Relaxed surfaces of Bi2Te6Ba9 (P21/c)

Miller indices refer to the conventional cell with roughly a = 8.6 Å, b = 37.2 Å, c = 9.9 Å, beta = 106.7°. A slab's termination, or an adsorbate's site, needn't be the most stable one. Unless it was free, the lattice is the bulk crystal's, which may come from another functional.

A (10-1) slab (72 Ba, 16 Bi and 48 Te atoms), relaxed in r2SCAN+rVV10 with the first 84 atoms held:
136
Lattice="11.1205 0 0 0 37.2755 0 0 0 33.263" pbc="T T F"
Te 8.865 22.859 12.425
Te 8.9 33.087 12.426
Ba 8.926 7.26 12.487
Ba 8.958 11.387 12.475
Ba 5.575 31.981 12.738
Bi 5.549 6.459 12.762
Te 5.568 12.313 12.784
Ba 5.525 23.936 12.783
Ba 2.278 5.298 13.111
Bi 2.254 25.097 13.132
Te 2.234 30.95 13.11
Ba 2.227 13.344 13.156
Ba 9.997 25.898 13.407
Ba 9.965 30.025 13.419
Te 10.057 4.221 13.469
Te 10.022 14.45 13.468
Ba 6.662 3.206 13.762
Ba 6.677 15.49 13.782
Te 3.334 2.119 14.116
Te 3.343 16.515 14.103
Bi 7.025 27.939 14.087
Ba 3.568 28.015 14.309
Ba 0.014 1.041 14.459
Ba 0.024 17.602 14.456
Te 7.802 0 14.789
Te 7.802 18.638 14.789
Ba 4.459 19.674 15.123
Ba 4.47 36.234 15.119
Ba 0.916 9.261 15.269
Bi 8.579 9.337 15.491
Te 1.141 20.76 15.476
Te 1.15 35.156 15.463
Ba 8.927 21.785 15.796
Ba 8.942 34.069 15.817
Te 5.582 22.826 16.11
Te 5.547 33.054 16.109
Ba 5.64 7.25 16.16
Ba 5.608 11.378 16.172
Bi 2.23 12.179 16.446
Ba 2.257 23.932 16.422
Te 2.25 6.325 16.468
Ba 2.206 31.977 16.467
Ba 10.029 5.294 16.841
Ba 10.08 13.339 16.796
Te 10.036 24.963 16.795
Bi 10.056 30.817 16.817
Ba 6.646 25.888 17.103
Ba 6.678 30.016 17.091
Te 6.704 4.188 17.153
Te 6.739 14.416 17.154
Ba 3.344 15.432 17.446
Ba 3.359 3.147 17.467
Te 0.024 2.123 17.787
Te 0.016 16.519 17.8
Bi 3.707 27.975 17.772
Ba 0.249 27.899 17.994
Ba 7.826 1.036 18.14
Ba 7.816 17.597 18.144
Te 4.484 0 18.474
Te 4.484 18.638 18.474
Ba 1.151 19.679 18.804
Ba 1.141 36.24 18.807
Ba 8.718 9.377 18.954
Te 8.952 20.757 19.147
Bi 5.261 9.301 19.176
Te 8.943 35.153 19.16
Ba 5.624 21.844 19.501
Ba 5.609 34.128 19.481
Ba 2.321 11.387 19.844
Te 2.229 22.859 19.794
Te 2.264 33.087 19.795
Ba 2.289 7.26 19.856
Bi 10.032 6.459 20.131
Ba 10.059 31.981 20.107
Te 10.052 12.313 20.153
Ba 10.008 23.936 20.152
Ba 6.761 5.298 20.48
Ba 6.711 13.344 20.525
Bi 6.737 25.097 20.501
Te 6.718 30.95 20.479
Te 3.42 4.221 20.838
Te 3.385 14.45 20.837
Ba 3.36 25.898 20.776
Ba 3.328 30.025 20.788
Ba 7.425 9.293 7.86
Bi 4.039 9.203 8.256
Ba 1.166 11.381 8.942
Te 8.881 6.381 9.026
Ba 1.161 7.256 8.985
Bi 8.873 12.131 9.031
Ba 5.524 5.359 9.527
Ba 5.63 13.351 9.497
Te 2.205 4.165 9.778
Te 2.281 14.425 9.821
Ba 9.99 15.41 10.13
Ba 9.975 3.179 10.179
Te 6.657 2.129 10.402
Te 6.668 16.521 10.445
Ba 3.353 1.056 10.858
Ba 3.343 17.597 10.851
Te 0.007 0.004 11.099
Te 0.007 18.629 11.116
Ba 7.802 19.663 11.504
Ba 7.79 36.281 11.518
Ba 4.24 9.379 11.667
Bi 0.769 9.289 11.847
Te 4.484 20.759 11.79
Te 4.479 35.117 11.77
Ba 1.154 21.85 12.181
Ba 1.134 34.151 12.194
Ba 0.011 3.212 21.082
Ba 0.032 15.513 21.069
Bi 0.397 27.927 21.416
Te 7.802 2.121 21.473
Te 7.807 16.479 21.493
Ba 8.046 28.017 21.596
Ba 4.496 17.644 21.745
Ba 4.484 1.026 21.759
Te 1.158 37.267 22.147
Te 1.159 18.642 22.164
Ba 8.933 19.693 22.405
Ba 8.943 36.235 22.412
Te 5.618 35.159 22.818
Te 5.629 20.766 22.861
Ba 2.311 21.817 23.084
Ba 2.296 34.048 23.133
Te 10.005 33.063 23.442
Te 10.081 22.802 23.485
Ba 6.762 23.997 23.736
Ba 6.656 31.989 23.766
Te 3.405 25.018 24.237
Bi 3.413 30.769 24.232
Ba 0.004 25.893 24.278
Ba -0.001 30.019 24.321
Bi 8.247 27.841 25.007
Ba 4.861 27.931 25.403

A (11-1) slab (72 Ba, 16 Bi and 48 Te atoms), relaxed in r2SCAN+rVV10 with the first 86 atoms held:
136
Lattice="11.1205 0 0 -4.4837 37.9969 0 0 0 33.9865" pbc="T T F"
Ba 1.091 32.487 12.152
Te -2.25 31.403 12.317
Ba 5.481 30.435 12.441
Ba 5.596 13.411 12.517
Te 7.778 20.948 12.662
Bi 2.541 28.259 12.691
Ba -0.916 28.29 12.924
Te 2.255 14.399 13.077
Ba 4.443 21.891 13.175
Ba -1.14 15.338 13.561
Te 1.098 22.851 13.685
Ba 4.234 9.106 13.866
Bi 0.777 8.988 14.069
Te 6.652 16.336 14.119
Ba -2.227 23.875 14.205
Ba 8.926 6.854 14.34
Bi 5.549 6.015 14.454
Ba 2.278 4.809 14.572
Te 10.057 3.683 14.715
Ba 3.333 17.326 14.665
Ba 6.662 2.63 14.805
Te 5.552 24.814 14.771
Te 3.334 1.495 14.941
Ba 0.014 0.371 15.069
Ba 8.958 10.906 15.129
Te 0 18.284 15.191
Te 3.318 37.282 15.191
Ba 2.163 25.662 15.253
Ba -0.014 36.197 15.313
Te -3.334 35.073 15.441
Te 5.568 11.753 15.611
Ba 4.458 33.938 15.577
Ba 7.788 19.241 15.717
Te 1.063 32.885 15.667
Ba -2.278 31.759 15.809
Bi 5.572 30.553 15.927
Ba 2.195 29.714 16.042
Ba 2.227 12.692 16.177
Te 4.468 20.232 16.263
Bi -0.777 27.58 16.313
Ba 6.886 27.462 16.516
Te -1.098 13.717 16.697
Ba 1.14 21.23 16.821
Ba 6.677 14.677 17.207
Te -2.255 22.169 17.305
Ba 0.916 8.277 17.458
Bi 8.579 8.309 17.69
Te 3.343 15.62 17.72
Ba 5.64 6.132 17.941
Ba 5.525 23.156 17.865
Te 2.25 5.165 18.065
Ba 10.029 4.081 18.23
Te 6.704 2.936 18.322
Ba 0.024 16.618 18.277
Ba 3.359 1.854 18.428
Bi 2.254 24.227 18.433
Te 0.024 0.786 18.544
Ba 3.343 37.649 18.679
Ba 5.608 10.179 18.754
Te 7.802 17.569 18.805
Te 0 36.568 18.805
Ba -1.124 24.959 18.857
Ba -3.343 35.487 18.932
Te 4.459 34.352 19.067
Bi 2.23 10.912 19.178
Ba 1.125 33.285 19.183
Ba 4.459 18.521 19.334
Te -2.22 32.203 19.289
Ba 5.575 31.057 19.381
Te 2.234 29.974 19.546
Ba -1.041 11.982 19.746
Ba -1.156 29.006 19.67
Te 1.141 19.519 19.891
Bi 7.025 26.83 19.921
Ba 3.568 26.861 20.153
Te 6.739 12.97 20.306
Ba -2.193 20.462 20.404
Ba 3.344 13.909 20.79
Te 5.582 21.422 20.914
Ba 8.718 7.677 21.095
Bi 5.261 7.559 21.298
Te 0.016 14.906 21.348
Ba 2.257 22.446 21.434
Ba 2.289 5.425 21.569
Bi 10.032 4.586 21.683
Ba 6.761 3.38 21.802
Ba 4.011 12.287 8.13
Te 0.957 13.296 8.443
Ba 8.923 14.321 9.131
Te 5.506 15.059 9.354
Ba 2.183 16.122 10.093
Ba 7.512 9.546 10.39
Bi 4.084 9.746 10.408
Te -1.142 17.155 10.528
Te 8.955 6.542 10.732
Ba 1.172 7.501 10.895
Te 2.244 4.349 11.046
Ba 5.587 5.378 11.097
Ba 6.638 18.029 11.154
Te 6.689 2.168 11.283
Ba 10.023 3.216 11.309
Ba 1.072 11.624 11.545
Ba 3.358 1.041 11.557
Te 3.331 19.011 11.552
Te -4.462 37.976 11.557
Te -0.019 35.757 11.798
Ba 3.309 36.89 11.803
Bi 8.811 12.283 11.863
Te 4.402 33.628 12.004
Ba -3.363 34.705 12.05
Ba -0.004 19.966 12.227
Ba 7.805 15.864 21.809
Te 3.409 2.213 21.899
Ba 0.006 1.231 21.99
Te -1.036 23.42 22.002
Te 7.803 0.044 22.15
Ba -0.003 36.942 22.229
Te 4.496 16.866 22.4
Te -3.339 35.846 22.399
Ba 6.693 24.225 22.451
Ba 4.453 34.779 22.47
Ba -2.21 32.534 22.745
Te 1.126 33.639 22.657
Ba 1.202 17.827 22.872
Te 5.51 31.442 22.873
Ba 2.158 30.361 22.979
Ba 6.638 28.298 23.204
Bi -1.114 29.144 23.175
Te -2.151 18.681 23.406
Bi 3.563 26.16 23.523
Ba 0.119 26.111 23.826
Ba 5.664 19.821 23.996
Te 2.3 20.859 24.583
Ba -1.122 21.485 24.877
Bi 6.981 22.756 25.549
Ba 3.855 23.653 25.902

A (010) slab (36 Ba, 8 Bi and 24 Te atoms), relaxed in r2SCAN+rVV10 with the first 48 atoms held:
68
Lattice="8.6259 0 0 -2.8455 9.5001 0 0 0 51.0744" pbc="T T F"
Te 7.159 2.137 13.056
Te 5.755 6.917 13.089
Ba 1.445 0.438 14.129
Ba 0.048 5.19 14.071
Te 2.904 3.453 15.154
Te 1.475 8.217 15.158
Ba 5.753 1.732 16.236
Ba 4.328 6.471 16.241
Te 0 0 17.277
Te -1.423 4.75 17.277
Ba 1.452 3.029 18.313
Ba 0.028 7.769 18.318
Te 4.305 1.283 19.396
Te 2.876 6.047 19.4
Ba 4.335 9.062 20.424
Ba 5.733 4.31 20.483
Te 0.025 2.583 21.465
Te -1.378 7.363 21.498
Ba 2.898 0.903 22.575
Ba 1.487 5.586 22.571
Te 2.906 8.634 23.602
Bi 4.3 3.879 23.736
Ba 7.25 2.19 24.527
Ba 5.821 6.907 24.537
Ba 1.188 8.118 26.538
Bi 1.004 0.299 26.578
Bi -0.419 5.049 26.614
Ba 2.611 3.368 26.654
Ba 7.243 2.157 28.655
Ba 5.827 6.94 28.664
Bi 2.877 8.629 29.456
Te 4.329 3.884 29.59
Ba 2.91 0.836 30.62
Ba 1.475 5.653 30.616
Te 0.044 2.613 31.693
Te -1.397 7.333 31.727
Ba 4.31 9.06 32.708
Ba 5.758 4.312 32.767
Te 4.299 1.297 33.792
Te 2.882 6.033 33.795
Ba 1.45 3.018 34.873
Ba 0.03 7.779 34.879
Te 0 0 35.915
Te -1.423 4.75 35.915
Ba 5.751 1.721 36.951
Ba 4.33 6.482 36.956
Te 2.898 3.467 38.034
Te 1.482 8.203 38.037
Ba 3.079 6.128 7.826
Ba 4.425 1.311 7.981
Bi 4.434 9.137 8.538
Bi 5.785 4.296 8.573
Ba -0.081 2.577 9.975
Ba -1.532 7.298 9.974
Bi 1.433 5.62 10.743
Te 2.827 0.84 10.906
Ba 4.323 3.906 11.933
Ba 2.909 8.621 11.931
Ba 0.015 5.184 39.04
Ba 1.453 0.435 39.101
Te 7.192 2.17 40.203
Te 5.751 6.893 40.229
Ba 4.26 3.827 41.147
Ba 2.812 8.651 41.119
Te 1.501 5.63 42.258
Bi 2.894 0.865 42.432
Ba 0.191 2.683 43.118
Ba -1.208 7.367 43.123

A (12-1) slab (72 Ba, 16 Bi and 48 Te atoms), relaxed in r2SCAN+rVV10 with the first 76 atoms held:
136
Lattice="11.1205 0 0 2.153 40.0833 0 0 0 33.053" pbc="T T F"
Te 7.705 29.25 12.173
Ba 8.83 18.84 12.741
Te 6.621 24.474 12.814
Ba 4.316 29.997 12.8
Te 5.496 19.675 13.416
Ba 7.761 14.137 13.451
Ba 3.293 25.355 13.543
Bi 4.383 14.781 14.001
Ba 2.177 20.556 14.144
Te 11.018 26.191 14.188
Bi 12.496 31.692 14.189
Ba 4.348 33.84 14.307
Bi 7.725 34.686 14.346
Ba 9.039 31.54 14.367
Ba 10.996 35.894 14.447
Te 3.216 37.027 14.51
Ba 6.611 38.079 14.612
Te 9.939 39.22 14.682
Ba 11.106 0.265 14.759
Te 3.318 1.355 14.835
Ba 1.112 15.731 14.753
Te 9.955 21.396 14.835
Ba 6.651 2.444 14.911
Ba 7.678 27.061 14.917
Te 9.971 3.573 14.988
Ba 2.178 4.714 15.058
Te 5.573 5.766 15.159
Ba 8.914 6.899 15.223
Bi 1.065 8.107 15.324
Ba 10.871 11.253 15.302
Ba 4.442 8.953 15.363
Bi 7.414 11.101 15.481
Te 8.892 16.601 15.482
Ba 6.612 22.237 15.526
Bi 4.407 28.012 15.669
Ba 5.497 17.438 16.127
Ba 12.15 28.656 16.219
Te 3.294 23.118 16.254
Ba 4.474 12.795 16.87
Te 2.169 18.319 16.856
Ba 11.08 23.953 16.929
Te 1.085 13.542 17.497
Ba 9.969 19.195 17.572
Te 7.735 24.805 17.603
Bi 9.178 30.304 17.602
Ba 12.118 32.49 17.748
Ba 5.721 30.293 17.837
Te 4.387 33.464 17.801
Ba 7.728 34.56 17.833
Te 11.053 35.703 17.95
Ba 3.278 36.786 18.041
Te 6.612 37.857 18.119
Ba 8.864 14.364 18.222
Ba 9.931 38.997 18.191
Te 0 0 18.261
Ba 3.343 1.086 18.332
Te 6.637 20.042 18.261
Ba 4.41 25.719 18.3
Te 6.661 2.226 18.403
Ba 9.995 3.297 18.482
Te 2.22 4.38 18.573
Ba 5.545 5.524 18.689
Te 8.887 6.619 18.722
Ba 7.553 9.79 18.686
Ba 1.156 7.593 18.775
Bi 4.095 9.779 18.921
Te 5.538 15.278 18.919
Ba 3.304 20.889 18.951
Te 12.189 26.541 19.026
Ba 2.193 16.13 19.594
Te 11.105 21.765 19.667
Ba 8.799 27.288 19.653
Ba 1.124 11.427 20.304
Te 9.98 16.965 20.269
Ba 7.777 22.645 20.396
Bi 8.867 12.071 20.854
Ba 7.473 18.623 8.215
Te 4.336 19.39 8.736
Ba 1.131 20.27 9.487
Te 8.871 21.055 9.978
Ba 10.79 15.325 10.09
Te 7.648 16.263 10.57
Ba 5.492 21.956 10.83
Bi 4.331 33.55 10.874
Te 10.94 36.045 10.924
Ba 12.219 32.903 10.993
Ba 7.485 35.029 10.982
Ba 3.244 37.048 11.061
Te 6.552 38.332 11.08
Te 11.091 0.395 11.248
Ba 9.906 39.364 11.259
Ba 3.298 1.487 11.417
Te 6.655 2.639 11.392
Ba 4.401 17.163 11.426
Te 2.143 22.778 11.445
Te 2.215 4.845 11.517
Ba 9.997 3.663 11.566
Ba 5.549 5.869 11.718
Te 8.896 7.05 11.673
Te 4.49 9.279 11.755
Ba 1.129 8.029 11.901
Te 1.001 17.888 11.933
Ba 3.08 12.31 12.044
Bi 10.761 12.551 12.041
Ba 7.825 10.17 12.096
Ba 9.911 23.69 12.196
Ba 6.702 17.779 20.892
Bi 5.735 28.898 20.993
Ba 8.817 31.243 21.051
Te 4.459 23.588 21.196
Ba 2.273 28.98 21.177
Ba 4.294 33.382 21.238
Bi 12.169 32.05 21.286
Te 7.655 34.362 21.368
Ba 11.051 35.5 21.403
Te 3.267 36.602 21.548
Ba 6.605 37.766 21.541
Te 3.335 18.634 21.645
Ba 12.171 24.24 21.673
Te 9.938 38.798 21.688
Ba 2.158 39.948 21.696
Te 3.325 0.954 21.831
Ba 6.654 2.138 21.874
Te 10.059 3.14 21.974
Ba 2.268 4.394 22.045
Ba 9.018 6.407 22.135
Bi 5.628 5.517 22.17
Bi 0.971 8.147 22.151
Ba 4.322 8.648 22.184
Ba 11.11 19.495 22.264
Bi 9.021 25.296 22.638
Ba 5.861 26.212 22.974
Te 7.766 20.38 23.173
Ba 4.401 21.111 23.528
Te 1.281 22.003 24.372
Ba 9.289 22.843 24.881
